Relaxed structures from a DFT study of an adlayer of atomic F on Si/Ti-terminated Ti5Si3(0001)

They can include metastable forms and reference structures, such as a clean host or a free molecule. Learned potentials proposed many of the starting structures, and made any amorphous part.

A slab (F21Si36Ti54, net moment 1.1 μB), relaxed in rev-vdW-DF2 with the first 48 atoms held:
111
Lattice="12.894 0 0 -6.447 11.1665 0 0 0 22.5" pbc="T T F"
Si 6.447 0.807 6
Si 2.525 1.458 6
Si 10.369 1.458 6
Ti 0 1.858 6
Ti 4.838 2.793 6
Ti 8.056 2.793 6
Si 0 4.529 6
Si 3.922 5.18 6
Si 8.972 5.18 6
Ti 6.447 5.58 6
Ti -1.609 6.515 6
Ti 1.609 6.515 6
Si 6.447 8.251 6
Si -2.525 8.902 6
Si 2.525 8.902 6
Ti 0 9.303 6
Ti -4.838 10.237 6
Ti 4.838 10.237 6
Ti 4.298 0 7.276
Ti 8.596 0 7.276
Ti -2.149 3.722 7.276
Ti 2.149 3.722 7.276
Ti -4.298 7.444 7.276
Ti 4.298 7.444 7.276
Ti 1.609 0.929 8.552
Ti 11.285 0.929 8.552
Ti 6.447 1.864 8.552
Si 3.922 2.264 8.552
Si 8.972 2.264 8.552
Si 0 2.915 8.552
Ti 4.838 4.651 8.552
Ti 8.056 4.651 8.552
Ti 0 5.586 8.552
Si -2.525 5.987 8.552
Si 2.525 5.987 8.552
Si 6.447 6.637 8.552
Ti -1.609 8.373 8.552
Ti 1.609 8.373 8.552
Ti 6.447 9.308 8.552
Si -3.922 9.709 8.552
Si 3.922 9.709 8.552
Si 0 10.36 8.552
Ti 4.298 0 9.829
Ti 8.596 0 9.829
Ti -2.149 3.722 9.829
Ti 2.149 3.722 9.829
Ti -4.298 7.444 9.829
Ti 4.298 7.444 9.829
Si 10.347 1.461 11.033
Ti 8.032 2.849 11.046
Si 3.912 5.148 11.007
Ti 1.554 6.55 11.049
Ti -1.589 6.613 10.95
Ti -4.887 10.286 11.024
Ti 0.018 1.856 11.055
Ti 4.874 2.784 11.063
Ti 6.487 5.545 11.057
Si 6.45 8.229 11.13
Si 2.549 8.909 11.115
Ti 0.006 9.289 11.087
Ti 4.864 10.245 11.097
Si 6.497 0.787 11.192
Si 2.56 1.503 11.188
Si -0.024 4.533 11.191
Si 9.041 5.207 11.184
Si -2.574 8.974 11.151
Ti 4.092 7.149 12.448
Ti 4.353 0.018 12.494
Ti -4.288 7.493 12.471
Ti 8.744 0.152 12.554
Ti 10.556 3.508 12.565
Ti 2.189 4.098 12.587
Si -2.394 5.87 13.246
Ti 11.44 0.836 13.284
Ti 5.159 4.502 13.297
Si 3.787 2.282 13.418
Si 0.006 3.011 13.437
Si 6.356 6.827 13.387
Si 3.859 9.408 13.398
Si -3.878 9.738 13.407
Ti 1.577 8.309 13.52
Si 0.137 10.419 13.527
Ti 8.075 4.879 13.656
Ti -1.582 8.374 13.676
Ti 6.443 1.716 13.85
Ti -0.06 5.548 13.818
Ti 6.531 9.319 13.868
Ti 1.715 0.925 13.991
F 9.824 0.474 14.3
F 6.676 3.632 14.342
F -3.755 6.519 14.356
F 0.074 7.416 14.517
F 12.801 0.073 14.566
F 2.103 5.059 14.657
Si 3.314 6.303 14.68
F 4.242 3.369 14.788
Si 9.648 2.89 14.943
F 6.643 5.953 14.886
F 0.48 2.436 14.992
F 4.532 9.501 14.96
F 0.803 9.709 14.982
F 8.262 1.975 15.184
F 5.812 1.195 15.44
F 2.335 7.454 15.402
F -2.072 8.574 15.38
F -0.4 4.979 15.488
F 6.944 8.702 15.498
F 2.405 0.813 15.626
F 8.916 4.278 15.575
F 4.13 5.844 15.975
F 10.56 2.43 16.169

A slab (F21Si36Ti54, net moment 1.1 μB), relaxed in rev-vdW-DF2 with the first 48 atoms held:
111
Lattice="12.894 0 0 -6.447 11.1665 0 0 0 22.5" pbc="T T F"
Si 6.447 0.807 6
Si 2.525 1.458 6
Si 10.369 1.458 6
Ti 0 1.858 6
Ti 4.838 2.793 6
Ti 8.056 2.793 6
Si 0 4.529 6
Si 3.922 5.18 6
Si 8.972 5.18 6
Ti 6.447 5.58 6
Ti -1.609 6.515 6
Ti 1.609 6.515 6
Si 6.447 8.251 6
Si -2.525 8.902 6
Si 2.525 8.902 6
Ti 0 9.303 6
Ti -4.838 10.237 6
Ti 4.838 10.237 6
Ti 4.298 0 7.276
Ti 8.596 0 7.276
Ti -2.149 3.722 7.276
Ti 2.149 3.722 7.276
Ti -4.298 7.444 7.276
Ti 4.298 7.444 7.276
Ti 1.609 0.929 8.552
Ti 11.285 0.929 8.552
Ti 6.447 1.864 8.552
Si 3.922 2.264 8.552
Si 8.972 2.264 8.552
Si 0 2.915 8.552
Ti 4.838 4.651 8.552
Ti 8.056 4.651 8.552
Ti 0 5.586 8.552
Si -2.525 5.987 8.552
Si 2.525 5.987 8.552
Si 6.447 6.637 8.552
Ti -1.609 8.373 8.552
Ti 1.609 8.373 8.552
Ti 6.447 9.308 8.552
Si -3.922 9.709 8.552
Si 3.922 9.709 8.552
Si 0 10.36 8.552
Ti 4.298 0 9.829
Ti 8.596 0 9.829
Ti -2.149 3.722 9.829
Ti 2.149 3.722 9.829
Ti -4.298 7.444 9.829
Ti 4.298 7.444 9.829
Si 10.36 1.452 11.039
Ti 0.012 1.833 10.957
Ti 4.919 2.79 10.981
Ti 8.033 2.838 11.048
Si 3.898 5.136 11.007
Ti 1.565 6.535 11.047
Ti -1.575 6.589 10.982
Si 6.497 0.782 11.133
Ti 6.487 5.533 11.054
Si 6.449 8.211 11.146
Si 2.551 8.903 11.111
Si -2.544 8.971 11.135
Ti 0.025 9.307 11.097
Ti 4.874 10.233 11.1
Ti -4.907 10.294 11.146
Si 2.553 1.517 11.161
Si 9.049 5.195 11.218
Si 0.005 4.485 11.312
Ti 8.748 0.155 12.538
Ti 4.338 0.26 12.514
Ti 2.325 3.777 12.545
Ti 4.084 7.149 12.468
Ti -4.271 7.479 12.5
Ti 10.561 3.476 12.584
Ti 5.105 4.473 13.165
Ti 11.446 0.874 13.344
Si 0.065 2.912 13.288
Si -2.342 5.828 13.301
Si 6.334 6.781 13.433
Si 3.844 9.429 13.395
Ti 6.645 1.886 13.491
Ti 1.56 8.395 13.512
Si -3.69 9.703 13.489
Si 0.085 10.543 13.513
Ti 1.542 0.829 13.61
Ti -1.486 8.325 13.595
Ti 8.007 4.859 13.681
Ti 6.47 9.287 13.773
Ti -0.057 5.333 14.096
F 9.791 0.519 14.322
F 3.659 3.533 14.339
F 6.473 3.667 14.407
F -3.736 6.469 14.35
Si 3.933 1.746 14.472
F 0.161 7.299 14.463
F 12.821 0.074 14.605
Si 3.269 6.463 14.756
Si 9.537 2.822 14.923
F 1.971 5.356 14.927
F 6.734 6.007 14.948
F 4.53 9.546 14.948
F 0.585 9.741 14.984
F -4.201 10.378 14.987
F 8.074 1.939 15.11
F -1.978 8.492 15.321
F 2.476 1.703 15.361
F 6.861 8.606 15.4
F 2.421 7.732 15.461
F 8.805 4.204 15.58
F 4.973 1.854 15.715
F -0.523 4.766 15.714
F 4.139 5.956 16.004
F 10.366 2.329 16.198

A slab (F25Si36Ti54, net moment 0.9 μB), relaxed in rev-vdW-DF2 with the first 48 atoms held:
115
Lattice="12.894 0 0 -6.447 11.1665 0 0 0 22.5" pbc="T T F"
Si 6.447 0.807 6
Si 2.525 1.458 6
Si 10.369 1.458 6
Ti 0 1.858 6
Ti 4.838 2.793 6
Ti 8.056 2.793 6
Si 0 4.529 6
Si 3.922 5.18 6
Si 8.972 5.18 6
Ti 6.447 5.58 6
Ti -1.609 6.515 6
Ti 1.609 6.515 6
Si 6.447 8.251 6
Si -2.525 8.902 6
Si 2.525 8.902 6
Ti 0 9.303 6
Ti -4.838 10.237 6
Ti 4.838 10.237 6
Ti 4.298 0 7.276
Ti 8.596 0 7.276
Ti -2.149 3.722 7.276
Ti 2.149 3.722 7.276
Ti -4.298 7.444 7.276
Ti 4.298 7.444 7.276
Ti 1.609 0.929 8.552
Ti 11.285 0.929 8.552
Ti 6.447 1.864 8.552
Si 3.922 2.264 8.552
Si 8.972 2.264 8.552
Si 0 2.915 8.552
Ti 4.838 4.651 8.552
Ti 8.056 4.651 8.552
Ti 0 5.586 8.552
Si -2.525 5.987 8.552
Si 2.525 5.987 8.552
Si 6.447 6.637 8.552
Ti -1.609 8.373 8.552
Ti 1.609 8.373 8.552
Ti 6.447 9.308 8.552
Si -3.922 9.709 8.552
Si 3.922 9.709 8.552
Si 0 10.36 8.552
Ti 4.298 0 9.829
Ti 8.596 0 9.829
Ti -2.149 3.722 9.829
Ti 2.149 3.722 9.829
Ti -4.298 7.444 9.829
Ti 4.298 7.444 9.829
Ti -0.024 1.814 11.044
Ti 4.878 2.818 11.044
Si 8.973 5.187 10.952
Ti -1.532 6.582 11
Ti 4.914 10.266 11.05
Si 6.453 0.779 11.095
Si 2.526 1.494 11.066
Si 10.349 1.462 11.139
Ti 8.053 2.797 11.099
Si 0.008 4.504 11.091
Ti 1.599 6.542 11.069
Si 6.463 8.214 11.136
Si -2.547 8.927 11.132
Si 2.557 8.922 11.128
Ti 0.002 9.256 11.095
Ti -4.87 10.249 11.072
Si 3.902 5.187 11.155
Ti 6.443 5.61 11.304
Ti -2.098 3.812 12.428
Ti 4.25 0.286 12.518
Ti 2.118 3.609 12.459
Ti 4.305 7.568 12.483
Ti 2.247 11.08 12.529
Ti -4.001 7.256 12.621
Ti 1.442 0.903 13.333
Ti -0.091 5.865 13.308
Si 2.57 5.846 13.404
Ti 6.573 9.408 13.438
Si -3.765 9.686 13.386
Si 0.006 10.493 13.422
Ti 11.291 0.81 13.502
Ti 6.445 1.846 13.524
Si 9.13 2.166 13.463
Ti 7.912 4.416 13.487
Ti 4.786 4.605 13.633
F 9.709 5.194 13.62
Ti -1.53 8.477 13.562
Si 6.689 6.708 13.743
Ti 1.743 8.287 13.682
F 3.713 8.396 14.13
F 1.17 2.909 14.233
Si -0.554 3.325 14.275
F 6.329 3.628 14.438
F 6.399 11.163 14.433
F -0.056 7.46 14.491
F 6.076 7.9 14.849
F 8.758 3.054 14.928
F 2.158 6.548 14.934
F -4.651 9.675 14.889
F -0.42 9.833 14.939
Si 3.87 1.112 14.967
Si 2.533 10.76 15.043
F 7.284 5.743 15.082
F 3.982 2.751 15.21
F -0.176 4.732 15.171
F 4.624 5.454 15.227
F 2.194 1.047 15.299
F 6.366 1.367 15.285
F 4.193 10.78 15.294
Si -3.552 7.288 15.375
F -0.884 2.277 15.49
F -2.244 8.319 15.613
F 2.052 9.284 15.668
F -2.89 5.945 15.965
F 4.274 0.371 16.315
F 8.565 0.53 16.259
F 8.361 7.74 16.547

A slab (F25Si36Ti54, net moment 1.6 μB), relaxed in rev-vdW-DF2 with the first 48 atoms held:
115
Lattice="12.894 0 0 -6.447 11.1665 0 0 0 22.5" pbc="T T F"
Si 6.447 0.807 6
Si 2.525 1.458 6
Si 10.369 1.458 6
Ti 0 1.858 6
Ti 4.838 2.793 6
Ti 8.056 2.793 6
Si 0 4.529 6
Si 3.922 5.18 6
Si 8.972 5.18 6
Ti 6.447 5.58 6
Ti -1.609 6.515 6
Ti 1.609 6.515 6
Si 6.447 8.251 6
Si -2.525 8.902 6
Si 2.525 8.902 6
Ti 0 9.303 6
Ti -4.838 10.237 6
Ti 4.838 10.237 6
Ti 4.298 0 7.276
Ti 8.596 0 7.276
Ti -2.149 3.722 7.276
Ti 2.149 3.722 7.276
Ti -4.298 7.444 7.276
Ti 4.298 7.444 7.276
Ti 1.609 0.929 8.552
Ti 11.285 0.929 8.552
Ti 6.447 1.864 8.552
Si 3.922 2.264 8.552
Si 8.972 2.264 8.552
Si 0 2.915 8.552
Ti 4.838 4.651 8.552
Ti 8.056 4.651 8.552
Ti 0 5.586 8.552
Si -2.525 5.987 8.552
Si 2.525 5.987 8.552
Si 6.447 6.637 8.552
Ti -1.609 8.373 8.552
Ti 1.609 8.373 8.552
Ti 6.447 9.308 8.552
Si -3.922 9.709 8.552
Si 3.922 9.709 8.552
Si 0 10.36 8.552
Ti 4.298 0 9.829
Ti 8.596 0 9.829
Ti -2.149 3.722 9.829
Ti 2.149 3.722 9.829
Ti -4.298 7.444 9.829
Ti 4.298 7.444 9.829
Ti -4.941 10.325 10.93
Ti 4.898 2.807 11.035
Si 8.954 5.179 10.968
Ti -1.532 6.544 10.966
Si 2.561 8.923 11.005
Si 6.444 0.769 11.14
Si 2.552 1.467 11.083
Si 10.306 1.52 11.14
Ti -0.035 1.87 11.068
Ti 7.979 2.826 11.055
Si 0.013 4.52 11.09
Si 3.904 5.169 11.09
Ti 1.611 6.555 11.066
Ti -0.003 9.269 11.085
Ti 4.894 10.348 11.053
Ti 6.422 5.664 11.177
Si 6.407 8.287 11.182
Si -2.565 8.893 11.246
Ti 4.297 7.423 12.394
Ti 4.226 0.101 12.518
Ti 2.333 3.538 12.539
Ti -2.233 3.979 12.451
Ti 2.455 11.004 12.628
Ti -3.455 6.834 12.894
Si -4.59 9.018 13.024
Ti 1.245 0.726 13.268
Si 9.027 2.23 13.405
Si 0.025 3.185 13.411
Si 2.542 5.854 13.444
Si 6.876 6.816 13.377
Ti 1.507 8.236 13.424
Si 0.161 10.535 13.398
Ti 7.836 4.429 13.484
Ti 4.804 4.715 13.54
Ti -0.125 5.74 13.469
Ti 11.26 1.247 13.588
Ti 6.342 1.877 13.6
Ti -1.674 8.721 13.818
F 3.541 8.677 13.776
Ti 5.49 9.636 13.833
F 9.706 5.077 13.93
F -2.714 10.365 14.245
F -0.141 7.554 14.385
F 5.675 7.66 14.403
F 6.252 3.693 14.479
F -5.274 9.546 14.533
F 12.632 0.178 14.569
Si 2.907 2.526 14.785
F 4.424 1.822 14.913
F -0.516 2.559 14.921
F 8.659 3.078 14.902
F 7.332 5.966 14.886
F 2.181 6.785 14.876
F -0.239 9.889 14.948
F 2.088 1.071 15.162
F 6.87 1.264 15.239
F -0.391 5.208 15.177
F 4.489 5.303 15.227
Si 3.058 10.868 15.235
Si -3.257 7.334 15.625
F 10.355 1.073 15.668
F 4.377 9.846 15.665
F -2.057 8.429 15.979
F 2.707 3.248 16.189
F -2.866 6.02 16.429
F -4.492 7.951 16.425
F 2.13 10.571 16.493

A slab (F25Si36Ti54, net moment 0.9 μB), relaxed in rev-vdW-DF2 with the first 48 atoms held:
115
Lattice="12.894 0 0 -6.447 11.1665 0 0 0 22.5" pbc="T T F"
Si 6.447 0.807 6
Si 2.525 1.458 6
Si 10.369 1.458 6
Ti 0 1.858 6
Ti 4.838 2.793 6
Ti 8.056 2.793 6
Si 0 4.529 6
Si 3.922 5.18 6
Si 8.972 5.18 6
Ti 6.447 5.58 6
Ti -1.609 6.515 6
Ti 1.609 6.515 6
Si 6.447 8.251 6
Si -2.525 8.902 6
Si 2.525 8.902 6
Ti 0 9.303 6
Ti -4.838 10.237 6
Ti 4.838 10.237 6
Ti 4.298 0 7.276
Ti 8.596 0 7.276
Ti -2.149 3.722 7.276
Ti 2.149 3.722 7.276
Ti -4.298 7.444 7.276
Ti 4.298 7.444 7.276
Ti 1.609 0.929 8.552
Ti 11.285 0.929 8.552
Ti 6.447 1.864 8.552
Si 3.922 2.264 8.552
Si 8.972 2.264 8.552
Si 0 2.915 8.552
Ti 4.838 4.651 8.552
Ti 8.056 4.651 8.552
Ti 0 5.586 8.552
Si -2.525 5.987 8.552
Si 2.525 5.987 8.552
Si 6.447 6.637 8.552
Ti -1.609 8.373 8.552
Ti 1.609 8.373 8.552
Ti 6.447 9.308 8.552
Si -3.922 9.709 8.552
Si 3.922 9.709 8.552
Si 0 10.36 8.552
Ti 4.298 0 9.829
Ti 8.596 0 9.829
Ti -2.149 3.722 9.829
Ti 2.149 3.722 9.829
Ti -4.298 7.444 9.829
Ti 4.298 7.444 9.829
Ti 8.006 2.842 11.034
Si 9.003 5.176 11.047
Ti -1.566 6.559 11.042
Ti 1.562 6.588 11.031
Ti -4.889 10.241 11.028
Ti 4.913 10.266 11.001
Si 6.469 0.791 11.146
Si 2.476 1.462 11.132
Si 10.366 1.483 11.071
Si 0.001 4.582 11.098
Si 3.913 5.209 11.116
Ti 6.467 5.559 11.125
Si 6.463 8.206 11.062
Si -2.54 8.911 11.089
Si 2.559 8.922 11.088
Ti -0.004 9.285 11.12
Ti 4.739 2.757 11.348
Ti -0.037 2.021 11.551
Ti 4.279 0.031 12.44
Ti 2.116 3.709 12.488
Ti -2.151 3.919 12.452
Ti -4.034 7.217 12.498
Ti 4.343 7.644 12.482
Ti 2.361 11.005 12.508
Si 9.11 2.139 13.257
Si 2.647 5.977 13.319
Si -3.831 9.476 13.328
Ti 11.201 0.744 13.425
Ti 0.03 5.907 13.427
Ti 6.47 9.308 13.389
Ti 1.346 0.552 13.539
Ti 8.053 4.564 13.49
Ti -1.532 8.478 13.48
Ti 6.563 1.988 13.551
Ti 4.92 4.85 13.59
Ti 1.786 8.387 13.65
Si 0.073 10.587 13.639
Si 4.057 2.337 13.73
Si 6.645 6.825 13.704
Si -0.07 2.692 14.039
F 9.939 4.498 14.233
F 3.727 8.429 14.184
F 3.283 0.845 14.251
F 6.477 3.82 14.399
F 0.074 7.68 14.414
F 2.819 3.213 14.493
F 6.102 10.91 14.504
F 8.472 2.65 14.792
F 0.303 4.155 14.782
F 2.09 6.489 14.882
Si -2.934 6.565 14.925
F -0.836 9.854 14.914
F -4.498 10.065 14.857
F 6.928 0.587 14.984
F 11.522 2.234 15.044
F 6.29 8.153 14.996
F 0.948 1.808 15.138
F 4.966 2.18 15.13
F -1.359 5.933 15.09
F 7.137 5.927 15.066
F 4.449 5.24 15.284
Si 3.059 10.662 15.425
F -2.401 8.067 15.48
F 1.917 9.426 15.606
F 4.315 10.009 16.178
F 9.345 6.004 16.288
F 9.029 0.584 16.487

A slab (F25Si36Ti54, net moment 0.9 μB), relaxed in rev-vdW-DF2 with the first 48 atoms held:
115
Lattice="12.894 0 0 -6.447 11.1665 0 0 0 22.5" pbc="T T F"
Si 6.447 0.807 6
Si 2.525 1.458 6
Si 10.369 1.458 6
Ti 0 1.858 6
Ti 4.838 2.793 6
Ti 8.056 2.793 6
Si 0 4.529 6
Si 3.922 5.18 6
Si 8.972 5.18 6
Ti 6.447 5.58 6
Ti -1.609 6.515 6
Ti 1.609 6.515 6
Si 6.447 8.251 6
Si -2.525 8.902 6
Si 2.525 8.902 6
Ti 0 9.303 6
Ti -4.838 10.237 6
Ti 4.838 10.237 6
Ti 4.298 0 7.276
Ti 8.596 0 7.276
Ti -2.149 3.722 7.276
Ti 2.149 3.722 7.276
Ti -4.298 7.444 7.276
Ti 4.298 7.444 7.276
Ti 1.609 0.929 8.552
Ti 11.285 0.929 8.552
Ti 6.447 1.864 8.552
Si 3.922 2.264 8.552
Si 8.972 2.264 8.552
Si 0 2.915 8.552
Ti 4.838 4.651 8.552
Ti 8.056 4.651 8.552
Ti 0 5.586 8.552
Si -2.525 5.987 8.552
Si 2.525 5.987 8.552
Si 6.447 6.637 8.552
Ti -1.609 8.373 8.552
Ti 1.609 8.373 8.552
Ti 6.447 9.308 8.552
Si -3.922 9.709 8.552
Si 3.922 9.709 8.552
Si 0 10.36 8.552
Ti 4.298 0 9.829
Ti 8.596 0 9.829
Ti -2.149 3.722 9.829
Ti 2.149 3.722 9.829
Ti -4.298 7.444 9.829
Ti 4.298 7.444 9.829
Si 8.96 5.19 11.017
Ti -1.559 6.536 11.024
Ti 1.57 6.558 11.035
Ti 4.914 10.274 10.999
Si 2.515 1.47 11.118
Si 10.35 1.468 11.056
Ti 7.996 2.811 11.061
Si -0.008 4.535 11.092
Si 3.906 5.203 11.119
Si 6.467 8.244 11.06
Si -2.533 8.897 11.123
Si 2.566 8.937 11.077
Ti 0.022 9.285 11.126
Ti -4.843 10.251 11.086
Si 6.457 0.768 11.174
Ti 6.436 5.625 11.209
Ti -0.018 1.902 11.272
Ti 4.821 2.785 11.296
Ti 4.236 0.041 12.44
Ti 4.319 7.633 12.436
Ti 2.05 3.674 12.458
Ti -2.197 4.044 12.464
Ti -4.016 7.228 12.524
Ti 2.354 11.051 12.536
Si 9.195 2.212 13.272
Si 2.656 5.918 13.303
Ti 11.244 0.74 13.423
Ti 7.911 4.515 13.393
Ti 6.478 9.36 13.384
Si -3.841 9.514 13.429
Si -0.13 10.382 13.428
Ti 0.014 5.698 13.473
Ti 1.441 0.792 13.645
Ti 6.506 1.983 13.627
Ti -1.654 8.325 13.617
Ti 1.715 8.273 13.558
Si 3.784 2.434 13.716
Si -0.322 2.933 13.697
Ti 4.863 4.792 13.653
Si 6.582 6.831 13.673
F 3.675 8.393 14.107
F 7.496 0.221 14.27
F 9.748 4.724 14.274
F 3.54 0.848 14.367
F 0.048 7.502 14.391
F 6.407 3.814 14.491
F 0.835 3.999 14.488
F 6.14 10.958 14.514
F 8.456 2.574 14.8
F 7.469 5.979 14.896
F 2.12 6.43 14.868
F 6.25 8.053 14.937
F -0.683 9.81 14.92
F -4.483 10.063 14.934
F -1.09 2.325 15.072
F 3.873 3.301 15.133
Si -2.679 6.424 15.105
F 5.729 1.58 15.239
F 4.854 5.813 15.178
F 1.326 1.611 15.271
F -1.195 5.617 15.288
F 1.963 9.404 15.442
Si 3.231 10.544 15.415
F -2.105 7.913 15.697
F 4.367 9.795 16.253
F 9.1 0.461 16.438
F -3.432 5.973 16.43

A slab (F25Si36Ti54, net moment 0.8 μB), relaxed in rev-vdW-DF2 with the first 48 atoms held:
115
Lattice="12.894 0 0 -6.447 11.1665 0 0 0 22.5" pbc="T T F"
Si 6.447 0.807 6
Si 2.525 1.458 6
Si 10.369 1.458 6
Ti 0 1.858 6
Ti 4.838 2.793 6
Ti 8.056 2.793 6
Si 0 4.529 6
Si 3.922 5.18 6
Si 8.972 5.18 6
Ti 6.447 5.58 6
Ti -1.609 6.515 6
Ti 1.609 6.515 6
Si 6.447 8.251 6
Si -2.525 8.902 6
Si 2.525 8.902 6
Ti 0 9.303 6
Ti -4.838 10.237 6
Ti 4.838 10.237 6
Ti 4.298 0 7.276
Ti 8.596 0 7.276
Ti -2.149 3.722 7.276
Ti 2.149 3.722 7.276
Ti -4.298 7.444 7.276
Ti 4.298 7.444 7.276
Ti 1.609 0.929 8.552
Ti 11.285 0.929 8.552
Ti 6.447 1.864 8.552
Si 3.922 2.264 8.552
Si 8.972 2.264 8.552
Si 0 2.915 8.552
Ti 4.838 4.651 8.552
Ti 8.056 4.651 8.552
Ti 0 5.586 8.552
Si -2.525 5.987 8.552
Si 2.525 5.987 8.552
Si 6.447 6.637 8.552
Ti -1.609 8.373 8.552
Ti 1.609 8.373 8.552
Ti 6.447 9.308 8.552
Si -3.922 9.709 8.552
Si 3.922 9.709 8.552
Si 0 10.36 8.552
Ti 4.298 0 9.829
Ti 8.596 0 9.829
Ti -2.149 3.722 9.829
Ti 2.149 3.722 9.829
Ti -4.298 7.444 9.829
Ti 4.298 7.444 9.829
Ti 4.951 10.238 10.877
Si 6.455 0.839 10.963
Ti 8.084 2.8 10.993
Ti -0.012 9.246 11.009
Ti -4.816 10.191 11.037
Si 2.531 1.434 11.094
Si 10.361 1.417 11.129
Ti 0.003 1.798 11.05
Ti 4.793 2.796 11.114
Si 8.979 5.223 11.134
Ti 6.438 5.543 11.098
Ti -1.578 6.539 11.081
Si 6.446 8.214 11.092
Si -2.515 8.915 11.127
Si -0.023 4.478 11.15
Si 3.891 5.215 11.211
Ti 1.6 6.511 11.169
Si 2.523 8.984 11.169
Ti 2.12 3.674 12.503
Ti 10.639 3.656 12.473
Ti -4.297 7.638 12.496
Ti 4.324 7.628 12.531
Ti -1.758 11.056 12.455
Si 3.633 10.718 12.964
Ti 1.131 10.943 12.993
Si 9.029 1.913 13.299
Ti 6.453 2.298 13.342
Si 3.617 1.934 13.37
Ti 6.361 9.549 13.448
Si -0.088 3.134 13.454
Si -2.735 5.905 13.484
Si 2.647 6.06 13.54
Si 6.489 6.881 13.539
F 0.258 0.396 13.605
Ti 4.884 4.619 13.646
Ti -0.087 5.747 13.563
Ti -1.631 8.365 13.619
Ti 1.807 8.485 13.61
Si -3.755 10.234 13.58
F 5.974 0.476 14.04
F 6.808 4.026 14.248
F 3.698 8.657 14.211
F 0.099 7.661 14.329
F 2.915 4.514 14.391
F -3.582 8.594 14.377
F 4.336 11.127 14.612
F 4.775 2.655 14.667
Ti 1.303 1.651 14.92
Ti 11.219 1.926 14.992
F -2.078 6.652 14.951
F 2.313 6.778 15.036
F -4.257 10.885 15.104
F 6.967 6.562 15.187
F 6.425 9.273 15.215
F 0.201 5.19 15.265
F -1.007 9.55 15.506
F 5.051 5.106 15.63
Si 0.627 9.97 15.642
F -0.225 1.068 16.02
F 2.065 2.619 16.165
F 8.545 4.847 16.246
F 10.619 2.959 16.26
F 7.036 0.189 16.44
Ti 6.795 4.923 16.485
F 1.164 8.902 16.708
F 6.493 3.254 16.959
F 6.567 5.85 17.945

A slab (F25Si36Ti54, net moment 0.8 μB), relaxed in rev-vdW-DF2 with the first 48 atoms held:
115
Lattice="12.894 0 0 -6.447 11.1665 0 0 0 22.5" pbc="T T F"
Si 6.447 0.807 6
Si 2.525 1.458 6
Si 10.369 1.458 6
Ti 0 1.858 6
Ti 4.838 2.793 6
Ti 8.056 2.793 6
Si 0 4.529 6
Si 3.922 5.18 6
Si 8.972 5.18 6
Ti 6.447 5.58 6
Ti -1.609 6.515 6
Ti 1.609 6.515 6
Si 6.447 8.251 6
Si -2.525 8.902 6
Si 2.525 8.902 6
Ti 0 9.303 6
Ti -4.838 10.237 6
Ti 4.838 10.237 6
Ti 4.298 0 7.276
Ti 8.596 0 7.276
Ti -2.149 3.722 7.276
Ti 2.149 3.722 7.276
Ti -4.298 7.444 7.276
Ti 4.298 7.444 7.276
Ti 1.609 0.929 8.552
Ti 11.285 0.929 8.552
Ti 6.447 1.864 8.552
Si 3.922 2.264 8.552
Si 8.972 2.264 8.552
Si 0 2.915 8.552
Ti 4.838 4.651 8.552
Ti 8.056 4.651 8.552
Ti 0 5.586 8.552
Si -2.525 5.987 8.552
Si 2.525 5.987 8.552
Si 6.447 6.637 8.552
Ti -1.609 8.373 8.552
Ti 1.609 8.373 8.552
Ti 6.447 9.308 8.552
Si -3.922 9.709 8.552
Si 3.922 9.709 8.552
Si 0 10.36 8.552
Ti 4.298 0 9.829
Ti 8.596 0 9.829
Ti -2.149 3.722 9.829
Ti 2.149 3.722 9.829
Ti -4.298 7.444 9.829
Ti 4.298 7.444 9.829
Ti 5.048 10.272 10.816
Si 6.442 0.804 10.983
Si 10.397 1.445 11.037
Ti 4.887 2.85 11.015
Ti 8.075 2.779 10.991
Ti -0.053 9.237 11.033
Si 2.547 1.469 11.121
Ti 0.017 1.803 11.069
Si -0.031 4.487 11.126
Si 8.981 5.199 11.113
Ti 6.453 5.555 11.11
Ti -1.592 6.556 11.08
Si 6.453 8.218 11.109
Si -2.561 8.935 11.137
Si 2.504 8.932 11.124
Si 3.906 5.23 11.194
Ti 1.616 6.493 11.182
Ti -4.839 10.238 11.183
Ti 10.649 3.599 12.446
Ti 2.067 3.731 12.496
Ti -4.281 7.512 12.46
Ti 4.312 7.629 12.508
Ti -1.885 11.106 12.493
Si 3.466 10.666 12.616
Ti 1.024 10.912 13.049
Si 3.817 2.179 13.234
Si 9.042 1.797 13.256
Ti 6.503 2.305 13.35
Si -2.672 5.828 13.444
Ti -0.053 5.746 13.55
Si 6.459 6.898 13.513
Ti 6.204 9.648 13.453
Si -0.124 3.165 13.587
Ti 4.895 4.674 13.645
Si 2.67 6.083 13.592
Ti -1.569 8.34 13.576
Ti 1.867 8.513 13.626
Si -3.82 9.963 13.584
Ti 1.607 1.165 13.905
F 5.889 0.514 14.079
F 6.848 4.046 14.232
F 3.778 8.727 14.175
F 12.591 0.424 14.3
F 0.159 7.665 14.312
F -3.564 8.36 14.348
F 2.909 4.539 14.43
F 4.777 2.723 14.665
F -1.961 6.552 14.888
Ti 10.888 1.667 15.105
F 7.009 6.602 15.133
F 2.39 6.852 15.07
F -4.21 10.557 15.112
F 6.435 9.161 15.168
F 0.337 5.255 15.253
F -0.33 2.679 15.356
F 2.167 1.871 15.457
F -1.037 9.493 15.478
F 10.388 0.028 15.606
F 5.102 5.152 15.618
Si 0.584 9.963 15.672
F 8.616 4.965 16.212
F 10.07 2.644 16.3
F 6.919 0.157 16.5
Ti 6.864 4.97 16.451
F 1.128 8.881 16.717
F 6.605 3.29 16.904
F 6.615 5.88 17.917
